Relaxed surfaces of Ti10CoSnSb4 (I422)

Miller indices refer to the conventional cell with roughly a = 10.5 Å, c = 5.2 Å. A slab's termination, or an adsorbate's site, needn't be the most stable one. Unless it was free, the lattice is the bulk crystal's, which may come from another functional.

A (101) slab (4 Co, 16 Sb, 4 Sn and 40 Ti atoms, net moment 0.4 μB), relaxed in RPBE:
64
Lattice="10.5751 0 0 0 11.8249 0 0 0 24.1635" pbc="T T F"
Sn 5.225 4.565 7.155
Ti 0.735 3.989 7.647
Sb 7.006 0.914 7.733
Sb 1.584 6.908 7.725
Ti 4.383 7.12 7.945
Ti 9.754 1.367 8.06
Ti 1.921 0.356 8.547
Ti 7.193 6.091 8.539
Ti 3.05 4.72 9.059
Sb 3.554 9.778 9.111
Ti 8.435 10.695 9.152
Sb 8.872 3.859 9.254
Ti 6.1 3.222 9.508
Co 10.559 11.72 9.643
Ti 0.082 5.843 9.726
Co 5.258 5.884 9.651
Ti 0.772 9.279 9.658
Ti 5.402 11.717 9.664
Ti 0.834 2.732 9.947
Ti 6.024 8.624 9.919
Sb 3.6 2.126 10.105
Sb 8.822 8.052 10.067
Ti 8.192 1.318 10.468
Ti 2.878 7.278 10.468
Ti 2.349 11.71 11.235
Ti 7.669 5.793 11.282
Sb 7.053 10.872 11.721
Sb 1.758 5.027 11.791
Ti 4.505 4.338 11.895
Ti 9.785 10.273 12.012
Ti 5.282 1.133 12.077
Sn 10.522 1.191 12.086
Sn 5.235 7.089 12.078
Ti 10.57 7.146 12.087
Ti 4.497 9.832 12.152
Ti 9.793 3.941 12.268
Sb 7.045 3.253 12.372
Sb 1.765 9.232 12.443
Ti 2.382 2.487 12.882
Ti 7.636 8.394 12.929
Ti 8.166 1.001 13.696
Ti 2.905 6.962 13.695
Sb 3.534 0.228 14.096
Sb 8.888 6.154 14.059
Ti 6.122 5.548 14.216
Ti 0.736 11.481 14.245
Ti 5.37 2.437 14.437
Co 10.546 2.396 14.513
Ti 0.114 8.388 14.499
Co 5.271 8.385 14.52
Ti 6.06 10.826 14.505
Ti 0.813 5.058 14.656
Sb 3.584 4.421 14.91
Ti 3.147 9.409 15.012
Ti 8.337 3.56 15.105
Sb 8.841 10.326 15.053
Ti 1.906 2.189 15.624
Ti 7.208 7.924 15.617
Ti 4.466 6.913 16.103
Ti 9.67 1.16 16.218
Sb 6.871 1.372 16.439
Sb 1.718 7.366 16.431
Ti 6.023 4.291 16.516
Sn 10.512 3.715 17.008

A (101) slab with H added as an adsorbate (4 Co, 1 H, 16 Sb, 4 Sn and 40 Ti atoms, net moment 0.3 μB), relaxed in RPBE with the first 40 atoms held:
65
Lattice="10.5751 0 0 0 11.8249 0 0 0 24.1635" pbc="T T F"
Sn 5.225 4.565 5.905
Ti 0.735 3.989 6.397
Sb 7.006 0.914 6.483
Sb 1.584 6.908 6.475
Ti 4.383 7.12 6.695
Ti 9.754 1.367 6.81
Ti 1.921 0.356 7.297
Ti 7.193 6.091 7.289
Ti 3.05 4.72 7.809
Sb 3.554 9.778 7.861
Ti 8.435 10.695 7.902
Sb 8.872 3.859 8.004
Ti 6.1 3.222 8.258
Co 5.258 5.884 8.401
Ti 0.772 9.279 8.408
Ti 5.402 11.717 8.414
Co 10.559 11.72 8.393
Ti 0.082 5.843 8.476
Ti 0.834 2.732 8.697
Ti 6.024 8.624 8.669
Sb 8.822 8.052 8.817
Sb 3.6 2.126 8.855
Ti 8.192 1.318 9.218
Ti 2.878 7.278 9.218
Ti 7.669 5.793 10.032
Ti 2.349 11.71 9.985
Sb 1.758 5.027 10.541
Sb 7.053 10.872 10.471
Ti 4.505 4.338 10.645
Ti 5.282 1.133 10.827
Sn 10.522 1.191 10.836
Sn 5.235 7.089 10.828
Ti 10.57 7.146 10.837
Ti 9.785 10.273 10.762
Ti 4.497 9.832 10.902
Ti 9.793 3.941 11.018
Sb 7.045 3.253 11.122
Sb 1.765 9.232 11.193
Ti 2.382 2.487 11.632
Ti 7.636 8.394 11.679
Ti 2.918 6.962 12.444
Ti 8.169 1.006 12.454
Sb 3.532 0.213 12.84
Sb 8.885 6.158 12.815
Ti 6.117 5.539 12.956
Ti 0.734 11.478 12.994
Ti 5.347 2.426 13.167
Co 10.54 2.403 13.26
Ti 0.125 8.382 13.255
Co 5.279 8.372 13.26
Ti 6.061 10.817 13.251
Ti 0.802 5.049 13.397
Sb 3.576 4.411 13.646
Ti 3.176 9.378 13.767
Sb 8.843 10.324 13.802
Ti 8.344 3.586 13.898
Ti 1.908 2.169 14.369
Ti 7.178 7.918 14.36
Ti 9.664 1.169 14.96
Ti 4.499 6.803 14.958
Sb 6.854 1.418 15.188
Sb 1.742 7.34 15.172
Ti 5.919 4.312 15.33
Sn 10.543 3.706 15.763
H 5.248 5.751 16.361

A (101) slab with H added as an adsorbate (4 Co, 1 H, 16 Sb, 4 Sn and 40 Ti atoms, net moment 1.2 μB), relaxed in RPBE with the first 40 atoms held:
65
Lattice="10.5751 0 0 0 11.8249 0 0 0 24.1635" pbc="T T F"
Sn 5.225 4.565 5.905
Ti 0.735 3.989 6.397
Sb 7.006 0.914 6.483
Sb 1.584 6.908 6.475
Ti 4.383 7.12 6.695
Ti 9.754 1.367 6.81
Ti 1.921 0.356 7.297
Ti 7.193 6.091 7.289
Ti 3.05 4.72 7.809
Sb 3.554 9.778 7.861
Ti 8.435 10.695 7.902
Sb 8.872 3.859 8.004
Ti 6.1 3.222 8.258
Co 5.258 5.884 8.401
Ti 0.772 9.279 8.408
Ti 5.402 11.717 8.414
Co 10.559 11.72 8.393
Ti 0.082 5.843 8.476
Ti 0.834 2.732 8.697
Ti 6.024 8.624 8.669
Sb 8.822 8.052 8.817
Sb 3.6 2.126 8.855
Ti 8.192 1.318 9.218
Ti 2.878 7.278 9.218
Ti 7.669 5.793 10.032
Ti 2.349 11.71 9.985
Sb 1.758 5.027 10.541
Sb 7.053 10.872 10.471
Ti 4.505 4.338 10.645
Ti 5.282 1.133 10.827
Sn 10.522 1.191 10.836
Sn 5.235 7.089 10.828
Ti 10.57 7.146 10.837
Ti 9.785 10.273 10.762
Ti 4.497 9.832 10.902
Ti 9.793 3.941 11.018
Sb 7.045 3.253 11.122
Sb 1.765 9.232 11.193
Ti 2.382 2.487 11.632
Ti 7.636 8.394 11.679
Ti 2.914 6.955 12.432
Ti 8.164 0.999 12.462
Sb 8.911 6.167 12.806
Sb 3.535 0.218 12.852
Ti 6.151 5.532 12.892
Ti 0.728 11.472 12.998
Ti 5.369 2.418 13.184
Co 10.537 2.399 13.265
Ti 0.131 8.386 13.264
Co 5.311 8.369 13.273
Ti 6.058 10.784 13.253
Ti 0.827 5.045 13.398
Sb 3.623 4.423 13.684
Ti 3.185 9.38 13.743
Ti 8.362 3.584 13.84
Sb 8.831 10.301 13.835
Ti 1.906 2.191 14.368
Ti 7.175 7.797 14.441
Ti 4.528 6.868 14.902
Ti 9.663 1.154 14.969
Sb 6.876 1.459 15.208
Sb 1.771 7.353 15.176
Ti 6.12 4.519 15.273
Sn 10.518 3.711 15.76
H 6.214 6.564 15.86

A (101) slab with OH added as an adsorbate (4 Co, 1 H, 1 O, 16 Sb, 4 Sn and 40 Ti atoms, net moment 1 μB), relaxed in RPBE with the first 40 atoms held:
66
Lattice="10.5751 0 0 0 11.8249 0 0 0 24.1635" pbc="T T F"
Sn 5.225 4.565 5.905
Ti 0.735 3.989 6.397
Sb 7.006 0.914 6.483
Sb 1.584 6.908 6.475
Ti 4.383 7.12 6.695
Ti 9.754 1.367 6.81
Ti 1.921 0.356 7.297
Ti 7.193 6.091 7.289
Ti 3.05 4.72 7.809
Sb 3.554 9.778 7.861
Ti 8.435 10.695 7.902
Sb 8.872 3.859 8.004
Ti 6.1 3.222 8.258
Co 5.258 5.884 8.401
Ti 0.772 9.279 8.408
Ti 5.402 11.717 8.414
Co 10.559 11.72 8.393
Ti 0.082 5.843 8.476
Ti 0.834 2.732 8.697
Ti 6.024 8.624 8.669
Sb 8.822 8.052 8.817
Sb 3.6 2.126 8.855
Ti 8.192 1.318 9.218
Ti 2.878 7.278 9.218
Ti 7.669 5.793 10.032
Ti 2.349 11.71 9.985
Sb 1.758 5.027 10.541
Sb 7.053 10.872 10.471
Ti 4.505 4.338 10.645
Ti 5.282 1.133 10.827
Sn 10.522 1.191 10.836
Sn 5.235 7.089 10.828
Ti 10.57 7.146 10.837
Ti 9.785 10.273 10.762
Ti 4.497 9.832 10.902
Ti 9.793 3.941 11.018
Sb 7.045 3.253 11.122
Sb 1.765 9.232 11.193
Ti 2.382 2.487 11.632
Ti 7.636 8.394 11.679
Ti 2.911 6.968 12.444
Ti 8.17 1.01 12.455
Sb 3.535 0.211 12.84
Sb 8.873 6.154 12.815
Ti 6.098 5.547 13
Ti 0.744 11.484 12.991
Ti 5.342 2.42 13.166
Co 10.556 2.411 13.258
Ti 0.126 8.374 13.257
Co 5.271 8.37 13.263
Ti 6.073 10.828 13.251
Ti 0.795 5.049 13.391
Sb 3.566 4.414 13.585
Ti 3.187 9.378 13.767
Sb 8.86 10.338 13.79
Ti 8.328 3.586 13.933
Ti 7.215 7.989 14.336
Ti 1.928 2.174 14.364
Ti 9.672 1.179 14.951
Ti 4.527 6.841 14.996
Sb 6.852 1.392 15.19
Sb 1.754 7.337 15.176
Ti 5.89 4.213 15.357
Sn 10.561 3.705 15.765
O 5.122 5.657 16.581
H 4.47 5.465 17.277

A (101) slab with OH added as an adsorbate (4 Co, 1 H, 1 O, 16 Sb, 4 Sn and 40 Ti atoms, net moment 1.5 μB), relaxed in RPBE with the first 40 atoms held:
66
Lattice="10.5751 0 0 0 11.8249 0 0 0 24.1635" pbc="T T F"
Sn 5.225 4.565 5.905
Ti 0.735 3.989 6.397
Sb 7.006 0.914 6.483
Sb 1.584 6.908 6.475
Ti 4.383 7.12 6.695
Ti 9.754 1.367 6.81
Ti 1.921 0.356 7.297
Ti 7.193 6.091 7.289
Ti 3.05 4.72 7.809
Sb 3.554 9.778 7.861
Ti 8.435 10.695 7.902
Sb 8.872 3.859 8.004
Ti 6.1 3.222 8.258
Co 5.258 5.884 8.401
Ti 0.772 9.279 8.408
Ti 5.402 11.717 8.414
Co 10.559 11.72 8.393
Ti 0.082 5.843 8.476
Ti 0.834 2.732 8.697
Ti 6.024 8.624 8.669
Sb 8.822 8.052 8.817
Sb 3.6 2.126 8.855
Ti 8.192 1.318 9.218
Ti 2.878 7.278 9.218
Ti 7.669 5.793 10.032
Ti 2.349 11.71 9.985
Sb 1.758 5.027 10.541
Sb 7.053 10.872 10.471
Ti 4.505 4.338 10.645
Ti 5.282 1.133 10.827
Sn 10.522 1.191 10.836
Sn 5.235 7.089 10.828
Ti 10.57 7.146 10.837
Ti 9.785 10.273 10.762
Ti 4.497 9.832 10.902
Ti 9.793 3.941 11.018
Sb 7.045 3.253 11.122
Sb 1.765 9.232 11.193
Ti 2.382 2.487 11.632
Ti 7.636 8.394 11.679
Ti 2.921 6.952 12.428
Ti 8.169 0.995 12.471
Sb 3.535 0.216 12.847
Sb 8.908 6.172 12.801
Ti 6.142 5.544 12.891
Ti 0.721 11.468 13.001
Ti 5.36 2.424 13.174
Co 10.549 2.397 13.263
Ti 0.115 8.387 13.257
Co 5.314 8.369 13.271
Ti 6.053 10.767 13.253
Ti 0.827 5.045 13.39
Sb 3.634 4.426 13.731
Ti 3.191 9.372 13.734
Ti 8.364 3.597 13.85
Sb 8.818 10.292 13.852
Ti 1.911 2.179 14.366
Ti 7.198 7.767 14.477
Ti 4.488 6.872 14.915
Ti 9.655 1.152 14.962
Sb 6.865 1.513 15.223
Sb 1.755 7.359 15.174
Ti 6.135 4.574 15.297
Sn 10.528 3.71 15.754
O 6.245 6.591 16.12
H 6.29 6.836 17.062

A (101) slab with H added as an adsorbate (4 Co, 1 H, 16 Sb, 4 Sn and 40 Ti atoms, net moment 5 μB), relaxed in r2SCAN with the first 34 atoms held:
65
Lattice="10.4567 0 0 0 11.6935 0 0 0 24.0607" pbc="T T F"
Sn 5.157 4.587 5.93
Ti 0.734 3.981 6.381
Sb 6.921 0.881 6.482
Sb 1.541 6.841 6.463
Ti 9.643 1.352 6.747
Ti 4.288 7.128 6.673
Ti 1.889 0.344 7.247
Ti 7.129 5.983 7.307
Ti 3.025 4.693 7.767
Sb 3.509 9.709 7.827
Ti 8.391 10.579 7.913
Sb 8.785 3.809 7.997
Ti 6.049 3.195 8.221
Co 5.199 5.829 8.4
Ti 0.777 9.101 8.364
Ti 5.323 11.607 8.397
Co 10.434 11.661 8.385
Ti 0.067 5.784 8.459
Ti 5.958 8.522 8.611
Ti 0.829 2.702 8.669
Sb 3.563 2.116 8.804
Sb 8.713 7.942 8.777
Ti 8.11 1.289 9.155
Ti 2.874 7.212 9.151
Ti 2.308 11.582 9.916
Ti 7.57 5.721 10.019
Sb 6.959 10.748 10.426
Sb 1.758 4.98 10.475
Ti 4.481 4.293 10.59
Ti 9.655 10.163 10.677
Ti 5.217 1.141 10.777
Sn 10.405 1.172 10.787
Sn 5.176 7.017 10.774
Ti 10.445 7.048 10.784
Ti 4.427 9.718 10.87
Ti 9.705 3.902 10.971
Sb 6.984 3.209 11.09
Sb 1.728 9.141 11.145
Ti 2.344 2.468 11.54
Ti 7.531 8.313 11.644
Ti 8.112 0.988 12.411
Ti 2.886 6.889 12.411
Sb 3.499 0.235 12.747
Sb 8.772 6.087 12.749
Ti 6.035 5.481 12.898
Ti 0.754 11.398 12.99
Ti 5.3 2.397 13.113
Co 10.409 2.401 13.124
Co 5.207 8.221 13.174
Ti 0.089 8.279 13.163
Ti 6.012 10.78 13.193
Ti 0.803 5.055 13.337
Sb 3.519 4.34 13.592
Ti 3.171 9.302 13.647
Sb 8.743 10.186 13.727
Ti 8.246 3.525 13.786
Ti 1.827 2.076 14.276
Ti 7.109 7.852 14.314
H 0.962 0.4 14.832
Ti 4.4 6.823 14.809
Ti 9.579 1.071 14.89
Sb 6.813 1.36 15.097
Sb 1.682 7.315 15.083
Ti 5.944 4.21 15.184
Sn 10.377 3.651 15.587

A (101) slab with H added as an adsorbate (4 Co, 1 H, 16 Sb, 4 Sn and 40 Ti atoms, net moment 4.9 μB), relaxed in r2SCAN with the first 34 atoms held:
65
Lattice="10.4567 0 0 0 11.6935 0 0 0 24.0607" pbc="T T F"
Sn 5.157 4.587 5.93
Ti 0.734 3.981 6.381
Sb 6.921 0.881 6.482
Sb 1.541 6.841 6.463
Ti 9.643 1.352 6.747
Ti 4.288 7.128 6.673
Ti 1.889 0.344 7.247
Ti 7.129 5.983 7.307
Ti 3.025 4.693 7.767
Sb 3.509 9.709 7.827
Ti 8.391 10.579 7.913
Sb 8.785 3.809 7.997
Ti 6.049 3.195 8.221
Co 5.199 5.829 8.4
Ti 0.777 9.101 8.364
Ti 5.323 11.607 8.397
Co 10.434 11.661 8.385
Ti 0.067 5.784 8.459
Ti 5.958 8.522 8.611
Ti 0.829 2.702 8.669
Sb 3.563 2.116 8.804
Sb 8.713 7.942 8.777
Ti 8.11 1.289 9.155
Ti 2.874 7.212 9.151
Ti 2.308 11.582 9.916
Ti 7.57 5.721 10.019
Sb 6.959 10.748 10.426
Sb 1.758 4.98 10.475
Ti 4.481 4.293 10.59
Ti 9.655 10.163 10.677
Ti 5.217 1.141 10.777
Sn 10.405 1.172 10.787
Sn 5.176 7.017 10.774
Ti 10.445 7.048 10.784
Ti 4.428 9.717 10.887
Ti 9.709 3.895 10.98
Sb 6.988 3.212 11.099
Sb 1.735 9.133 11.135
Ti 2.346 2.464 11.532
Ti 7.536 8.305 11.64
Ti 8.104 0.985 12.421
Ti 2.895 6.906 12.411
Sb 3.48 0.234 12.779
Sb 8.786 6.084 12.764
Ti 6.052 5.488 12.888
Ti 0.725 11.359 12.953
Ti 5.275 2.393 13.087
Co 10.426 2.367 13.153
Co 5.213 8.208 13.163
Ti 0.103 8.282 13.169
Ti 6.01 10.792 13.19
Ti 0.812 5.001 13.338
Sb 3.547 4.372 13.532
Ti 3.199 9.277 13.653
Sb 8.735 10.178 13.748
Ti 8.246 3.534 13.843
Ti 1.898 2.196 14.243
Ti 7.086 7.852 14.306
Ti 9.505 1.089 14.891
Ti 4.448 6.739 14.916
Sb 6.76 1.387 15.096
Sb 1.716 7.289 15.07
Ti 5.852 4.218 15.249
Sn 10.412 3.609 15.63
H 5.082 5.596 16.279

A (101) slab with N added as an adsorbate (4 Co, 1 N, 16 Sb, 4 Sn and 40 Ti atoms, net moment 6 μB), relaxed in r2SCAN with the first 34 atoms held:
65
Lattice="10.4567 0 0 0 11.6935 0 0 0 24.0607" pbc="T T F"
Sn 5.157 4.587 5.93
Ti 0.734 3.981 6.381
Sb 6.921 0.881 6.482
Sb 1.541 6.841 6.463
Ti 9.643 1.352 6.747
Ti 4.288 7.128 6.673
Ti 1.889 0.344 7.247
Ti 7.129 5.983 7.307
Ti 3.025 4.693 7.767
Sb 3.509 9.709 7.827
Ti 8.391 10.579 7.913
Sb 8.785 3.809 7.997
Ti 6.049 3.195 8.221
Co 5.199 5.829 8.4
Ti 0.777 9.101 8.364
Ti 5.323 11.607 8.397
Co 10.434 11.661 8.385
Ti 0.067 5.784 8.459
Ti 5.958 8.522 8.611
Ti 0.829 2.702 8.669
Sb 3.563 2.116 8.804
Sb 8.713 7.942 8.777
Ti 8.11 1.289 9.155
Ti 2.874 7.212 9.151
Ti 2.308 11.582 9.916
Ti 7.57 5.721 10.019
Sb 6.959 10.748 10.426
Sb 1.758 4.98 10.475
Ti 4.481 4.293 10.59
Ti 9.655 10.163 10.677
Ti 5.217 1.141 10.777
Sn 10.405 1.172 10.787
Sn 5.176 7.017 10.774
Ti 10.445 7.048 10.784
Ti 4.427 9.726 10.863
Ti 9.718 3.884 10.964
Sb 6.988 3.219 11.098
Sb 1.732 9.133 11.121
Ti 2.352 2.483 11.55
Ti 7.529 8.308 11.656
Ti 8.095 0.967 12.409
Ti 2.879 6.897 12.379
Sb 8.795 6.05 12.729
Sb 3.48 0.252 12.769
Ti 6.068 5.559 12.95
Ti 0.713 11.364 12.962
Ti 5.305 2.402 13.11
Ti 0.082 8.267 13.149
Co 5.132 8.338 13.129
Co 10.454 2.345 13.154
Ti 5.986 10.78 13.205
Ti 0.832 5.002 13.35
Sb 3.571 4.378 13.606
Ti 3.139 9.333 13.649
Ti 8.287 3.459 13.765
Sb 8.709 10.152 13.751
Ti 1.902 2.194 14.272
Ti 7.093 7.763 14.324
Ti 4.393 6.845 14.82
Ti 9.509 1.03 14.886
Sb 6.766 1.366 15.118
N 6.156 6.184 15.109
Sb 1.688 7.338 15.082
Ti 6.048 4.23 15.249
Sn 10.384 3.583 15.626

A (101) slab with N added as an adsorbate (4 Co, 1 N, 16 Sb, 4 Sn and 40 Ti atoms, net moment 5.8 μB), relaxed in r2SCAN with the first 34 atoms held:
65
Lattice="10.4567 0 0 0 11.6935 0 0 0 24.0607" pbc="T T F"
Sn 5.157 4.587 5.93
Ti 0.734 3.981 6.381
Sb 6.921 0.881 6.482
Sb 1.541 6.841 6.463
Ti 9.643 1.352 6.747
Ti 4.288 7.128 6.673
Ti 1.889 0.344 7.247
Ti 7.129 5.983 7.307
Ti 3.025 4.693 7.767
Sb 3.509 9.709 7.827
Ti 8.391 10.579 7.913
Sb 8.785 3.809 7.997
Ti 6.049 3.195 8.221
Co 5.199 5.829 8.4
Ti 0.777 9.101 8.364
Ti 5.323 11.607 8.397
Co 10.434 11.661 8.385
Ti 0.067 5.784 8.459
Ti 5.958 8.522 8.611
Ti 0.829 2.702 8.669
Sb 3.563 2.116 8.804
Sb 8.713 7.942 8.777
Ti 8.11 1.289 9.155
Ti 2.874 7.212 9.151
Ti 2.308 11.582 9.916
Ti 7.57 5.721 10.019
Sb 6.959 10.748 10.426
Sb 1.758 4.98 10.475
Ti 4.481 4.293 10.59
Ti 9.655 10.163 10.677
Ti 5.217 1.141 10.777
Sn 10.405 1.172 10.787
Sn 5.176 7.017 10.774
Ti 10.445 7.048 10.784
Ti 4.429 9.714 10.878
Ti 9.712 3.895 10.998
Sb 6.992 3.192 11.087
Sb 1.734 9.134 11.134
Ti 2.341 2.473 11.559
Ti 7.521 8.308 11.643
Ti 8.104 0.952 12.432
Ti 2.885 6.887 12.378
Sb 3.482 0.236 12.787
Ti 6.078 5.449 12.78
Sb 8.804 6.102 12.756
Ti 0.711 11.34 12.961
Ti 5.295 2.373 13.098
Co 10.436 2.345 13.165
Co 5.273 8.151 13.187
Ti 0.099 8.282 13.167
Ti 5.999 10.743 13.203
Ti 0.852 5.009 13.349
Ti 3.239 9.267 13.599
Sb 3.629 4.392 13.661
Ti 8.309 3.524 13.757
Sb 8.699 10.123 13.794
Ti 1.918 2.219 14.253
Ti 7.095 7.635 14.496
Ti 9.517 1.039 14.881
Ti 4.452 6.839 14.925
Sb 6.795 1.461 15.111
Sb 1.725 7.361 15.076
Ti 6.169 4.561 15.235
Sn 10.4 3.59 15.628
N 6.153 6.444 15.682

A (101) slab (4 Co, 16 Sb, 4 Sn and 40 Ti atoms, net moment 5.4 μB), relaxed in r2SCAN with the first 34 atoms held:
64
Lattice="10.4567 0 0 0 11.6935 0 0 0 24.0607" pbc="T T F"
Sn 5.157 4.587 5.93
Ti 0.734 3.981 6.381
Sb 6.921 0.881 6.482
Sb 1.541 6.841 6.463
Ti 9.643 1.352 6.747
Ti 4.288 7.128 6.673
Ti 1.889 0.344 7.247
Ti 7.129 5.983 7.307
Ti 3.025 4.693 7.767
Sb 3.509 9.709 7.827
Ti 8.391 10.579 7.913
Sb 8.785 3.809 7.997
Ti 6.049 3.195 8.221
Co 5.199 5.829 8.4
Ti 0.777 9.101 8.364
Ti 5.323 11.607 8.397
Co 10.434 11.661 8.385
Ti 0.067 5.784 8.459
Ti 5.958 8.522 8.611
Ti 0.829 2.702 8.669
Sb 3.563 2.116 8.804
Sb 8.713 7.942 8.777
Ti 8.11 1.289 9.155
Ti 2.874 7.212 9.151
Ti 2.308 11.582 9.916
Ti 7.57 5.721 10.019
Sb 6.959 10.748 10.426
Sb 1.758 4.98 10.475
Ti 4.481 4.293 10.59
Ti 9.655 10.163 10.677
Ti 5.217 1.141 10.777
Sn 10.405 1.172 10.787
Sn 5.176 7.017 10.774
Ti 10.445 7.048 10.784
Ti 4.427 9.721 10.883
Ti 9.71 3.896 10.972
Sb 6.986 3.208 11.084
Sb 1.731 9.135 11.134
Ti 2.341 2.47 11.543
Ti 7.535 8.301 11.645
Ti 8.101 0.977 12.409
Ti 2.881 6.899 12.406
Sb 3.483 0.249 12.785
Sb 8.792 6.075 12.759
Ti 6.059 5.489 12.891
Ti 0.727 11.361 12.951
Ti 5.3 2.402 13.105
Co 10.427 2.362 13.162
Co 5.206 8.219 13.174
Ti 0.094 8.278 13.165
Ti 6.003 10.782 13.194
Ti 0.822 4.992 13.339
Sb 3.561 4.379 13.563
Ti 3.163 9.303 13.646
Sb 8.733 10.173 13.733
Ti 8.252 3.497 13.79
Ti 1.895 2.21 14.254
Ti 7.114 7.843 14.313
Ti 4.412 6.837 14.813
Ti 9.518 1.056 14.887
Sb 6.773 1.348 15.102
Sb 1.692 7.308 15.078
Ti 5.97 4.213 15.18
Sn 10.379 3.601 15.632

A (101) slab with F added as an adsorbate (4 Co, 1 F, 16 Sb, 4 Sn and 40 Ti atoms, net moment 4.6 μB), relaxed in r2SCAN with the first 34 atoms held:
65
Lattice="10.4567 0 0 0 11.6935 0 0 0 24.0607" pbc="T T F"
Sn 5.157 4.587 5.93
Ti 0.734 3.981 6.381
Sb 6.921 0.881 6.482
Sb 1.541 6.841 6.463
Ti 9.643 1.352 6.747
Ti 4.288 7.128 6.673
Ti 1.889 0.344 7.247
Ti 7.129 5.983 7.307
Ti 3.025 4.693 7.767
Sb 3.509 9.709 7.827
Ti 8.391 10.579 7.913
Sb 8.785 3.809 7.997
Ti 6.049 3.195 8.221
Co 5.199 5.829 8.4
Ti 0.777 9.101 8.364
Ti 5.323 11.607 8.397
Co 10.434 11.661 8.385
Ti 0.067 5.784 8.459
Ti 5.958 8.522 8.611
Ti 0.829 2.702 8.669
Sb 3.563 2.116 8.804
Sb 8.713 7.942 8.777
Ti 8.11 1.289 9.155
Ti 2.874 7.212 9.151
Ti 2.308 11.582 9.916
Ti 7.57 5.721 10.019
Sb 6.959 10.748 10.426
Sb 1.758 4.98 10.475
Ti 4.481 4.293 10.59
Ti 9.655 10.163 10.677
Ti 5.217 1.141 10.777
Sn 10.405 1.172 10.787
Sn 5.176 7.017 10.774
Ti 10.445 7.048 10.784
Ti 4.43 9.715 10.899
Ti 9.709 3.896 10.982
Sb 6.985 3.218 11.108
Sb 1.735 9.133 11.135
Ti 2.347 2.455 11.521
Ti 7.538 8.305 11.63
Ti 8.104 0.993 12.421
Ti 2.892 6.909 12.413
Sb 3.484 0.231 12.781
Sb 8.78 6.087 12.766
Ti 6.037 5.496 12.916
Ti 0.734 11.362 12.947
Ti 5.272 2.389 13.093
Co 10.423 2.368 13.155
Co 5.207 8.194 13.17
Ti 0.11 8.278 13.172
Ti 6.02 10.804 13.188
Ti 0.805 4.996 13.325
Sb 3.538 4.375 13.489
Ti 3.199 9.273 13.658
Sb 8.75 10.189 13.736
Ti 8.237 3.537 13.869
Ti 1.909 2.198 14.232
Ti 7.111 7.898 14.288
Ti 9.516 1.097 14.892
Ti 4.483 6.755 14.964
Sb 6.763 1.374 15.099
Sb 1.73 7.28 15.068
Ti 5.842 4.159 15.262
Sn 10.429 3.611 15.631
F 5.009 5.515 16.452

A (101) slab with Cl added as an adsorbate (1 Cl, 4 Co, 16 Sb, 4 Sn and 40 Ti atoms, net moment 4.7 μB), relaxed in r2SCAN with the first 34 atoms held:
65
Lattice="10.4567 0 0 0 11.6935 0 0 0 24.0607" pbc="T T F"
Sn 5.157 4.587 5.93
Ti 0.734 3.981 6.381
Sb 6.921 0.881 6.482
Sb 1.541 6.841 6.463
Ti 9.643 1.352 6.747
Ti 4.288 7.128 6.673
Ti 1.889 0.344 7.247
Ti 7.129 5.983 7.307
Ti 3.025 4.693 7.767
Sb 3.509 9.709 7.827
Ti 8.391 10.579 7.913
Sb 8.785 3.809 7.997
Ti 6.049 3.195 8.221
Co 5.199 5.829 8.4
Ti 0.777 9.101 8.364
Ti 5.323 11.607 8.397
Co 10.434 11.661 8.385
Ti 0.067 5.784 8.459
Ti 5.958 8.522 8.611
Ti 0.829 2.702 8.669
Sb 3.563 2.116 8.804
Sb 8.713 7.942 8.777
Ti 8.11 1.289 9.155
Ti 2.874 7.212 9.151
Ti 2.308 11.582 9.916
Ti 7.57 5.721 10.019
Sb 6.959 10.748 10.426
Sb 1.758 4.98 10.475
Ti 4.481 4.293 10.59
Ti 9.655 10.163 10.677
Ti 5.217 1.141 10.777
Sn 10.405 1.172 10.787
Sn 5.176 7.017 10.774
Ti 10.445 7.048 10.784
Ti 4.429 9.716 10.889
Ti 9.709 3.897 10.98
Sb 6.986 3.216 11.1
Sb 1.735 9.132 11.132
Ti 2.347 2.463 11.531
Ti 7.541 8.303 11.633
Ti 8.1 0.989 12.41
Ti 2.894 6.903 12.414
Sb 3.479 0.235 12.778
Sb 8.783 6.081 12.767
Ti 6.044 5.493 12.913
Ti 0.729 11.363 12.951
Ti 5.271 2.388 13.084
Co 10.429 2.367 13.154
Co 5.192 8.212 13.166
Ti 0.093 8.281 13.159
Ti 6.008 10.795 13.186
Ti 0.815 4.997 13.329
Sb 3.555 4.38 13.537
Ti 3.179 9.285 13.655
Sb 8.74 10.19 13.734
Ti 8.241 3.522 13.842
Ti 1.904 2.203 14.241
Ti 7.098 7.888 14.277
Ti 9.514 1.092 14.89
Ti 4.441 6.8 14.935
Sb 6.762 1.363 15.083
Sb 1.703 7.299 15.062
Ti 5.9 4.155 15.265
Sn 10.411 3.614 15.628
Cl 5.109 5.647 16.999
